Relaxed structures from a DFT study of an O vacancy in amorphous In-Ga-Zn oxide (In:Ga:Zn = 4:2:3)

They can include metastable forms and reference structures, such as a clean host or a free molecule. Learned potentials proposed many of the starting structures, and made any amorphous part.

A periodic cell (Ga16In32O95Zn24), relaxed in HSE06:
167
Lattice="12.8314 0 0 0 12.8314 0 0 0 12.8314" pbc="T T T"
Zn 0.656 1.515 0.189
O 4.825 2.698 0.153
Zn 7.314 9.424 0.211
O 0.761 12.325 0.234
In 6.746 1.733 0.28
O 5.457 10.312 0.326
O 12.377 4.518 0.366
O 2.191 9.396 0.441
O 9.62 12.527 0.468
Zn 4.066 8.969 0.605
O 8.615 2.677 0.683
O 6.273 5.645 0.798
Zn 8.338 6.09 0.854
O 2.014 2.344 1.087
In 1.728 4.388 1.102
O 1.958 6.495 1.054
In 3.723 1.068 1.219
O 7.848 7.9 1.261
O 5.817 0.433 1.545
In 10.316 1.588 1.491
Zn 5.264 4.112 1.504
O 11.809 7.139 1.454
In 1.646 10.959 1.634
Zn 11.387 9.11 1.664
O 7.705 10.653 1.793
O 3.537 11.745 2.182
O 9.111 5.021 2.281
In 11.35 5.077 2.274
Zn 6.397 7.05 2.333
O 4.676 7.892 2.251
In 5.74 11.252 2.266
Zn 3.472 6.409 2.375
In 9.386 11.629 2.405
O 11.235 12.705 2.429
O 6.531 3.051 2.536
O 3.604 4.497 2.47
O 0.353 9.439 2.621
O 11.228 3.044 2.718
In 0.794 7.358 2.718
Ga 8.313 3.336 2.78
O 0.575 5.186 3.017
Zn 8.127 8.925 2.952
O 10.027 9.644 3.01
O 3.91 1.468 3.339
O 8.972 1.606 3.295
Zn 5.898 1.382 3.5
O 1.143 11.886 3.485
O 6.165 9.631 3.754
Ga 12.325 12.587 3.836
O 7.717 7.079 3.875
Zn 3.506 3.227 4.016
O 10.851 6.22 4.017
O 2.607 7.332 3.966
Ga 9.064 5.858 4.188
In 4.4 8.555 4.239
O 5.572 12.295 4.185
In 3.385 12.361 4.226
O 1.648 2.815 4.391
O 8.661 11.808 4.378
O 8.885 4 4.569
Ga 0.719 4.349 4.63
In 10.671 2.587 4.664
In 0.64 10.048 4.659
O 3.014 10.148 4.804
O 0.155 7.882 4.887
Zn 10.019 10.12 4.987
O 11.659 11.275 5.014
O 12.343 1.119 5.075
Ga 8.305 0.664 5.169
O 6.923 1.986 5.263
O 5.364 7.041 5.271
In 6.803 10.896 5.347
O 11.996 3.941 5.548
Ga 1.234 1.593 5.684
O 2.171 0.055 5.84
O 4.255 3.52 5.877
Zn 5.08 5.279 5.905
In 11.29 6.986 5.911
O 1.623 5.172 6.046
In 1.794 7.205 5.993
O 8.253 9.378 6.005
O 9.824 1.269 6.066
Zn 7.79 3.562 6.107
O 9.173 6.487 6.125
In 7.221 7.426 6.174
Zn 11.22 12.702 6.462
O 11.009 8.983 6.571
Ga 3.38 9.988 6.643
O 5.211 10.388 6.592
O 7.419 12.54 6.583
Zn 5.559 2.005 6.683
O 6.868 5.13 6.71
O 1.018 10.216 6.711
O 3.371 8.154 6.89
O 1.337 2.503 7.299
O 4.428 0.656 7.398
In 2.868 4.047 7.491
In 12.539 3.925 7.563
Zn 9.442 5.209 7.599
Ga 12.544 9.316 7.646
Zn 9.413 9.47 7.638
Zn 1.643 12.03 7.564
O 11.418 5.752 7.682
O 0.527 7.675 7.741
O 10.065 11.557 7.822
O 4.36 5.515 7.859
O 12.565 12.675 7.941
Ga 8.386 12.261 8.114
O 6.165 7.806 8.211
O 3.174 10.916 8.207
Ga 4.368 7.326 8.276
In 5.26 11.663 8.264
O 6.33 2.736 8.436
In 9.55 2.665 8.559
O 11.744 2.437 8.771
O 1.272 4.804 8.815
In 6.295 4.809 8.781
O 7.221 11.047 8.804
Ga 3.741 1.292 8.982
O 8.396 0.947 9.148
O 8.302 5.33 9.156
O 11.825 9.866 9.239
Ga 11.484 11.694 9.217
O 2.084 0.487 9.288
Ga 0.283 1.245 9.277
In 0.044 6.46 9.285
O 8.988 8.594 9.279
O 3.538 3.056 9.443
O 3.295 7.668 9.72
In 6.928 9.187 9.787
Zn 3.219 9.602 9.802
O 5.18 0.455 9.871
Ga 6.768 1.533 9.886
O 5.066 10.32 10.146
Zn 1.872 3.74 10.354
In 8.882 6.702 10.509
O 12.588 12.658 10.498
O 11.813 5.253 10.571
O 1.676 10.318 10.616
O 9.859 2.882 10.685
O 5.436 5.184 10.668
O 10.256 11.628 10.681
O 0.707 2.33 10.883
In 10.202 9.53 10.889
In 1.814 12.241 11.15
O 7.003 2.829 11.221
O 0.684 7.406 11.196
O 7.084 7.566 11.208
In 11.742 3.313 11.356
Zn 4.436 3.699 11.363
O 10.462 7.606 11.464
O 8.172 10.086 11.483
In 2.638 6.772 11.628
In 5.251 11.794 11.635
O 6.963 0.186 11.659
Zn 8.556 11.995 11.696
Ga 8.604 3.551 11.787
O 2.643 4.678 11.863
Ga 5.852 6.436 11.949
Zn 0.699 9.334 11.929
O 8.972 5.287 12.097
O 3.514 12.792 12.212
In 11.96 6.446 12.306
O 4.387 7.421 12.345
In 11.533 12.181 12.378
O 11.619 1.583 12.711
O 11.719 9.985 12.654
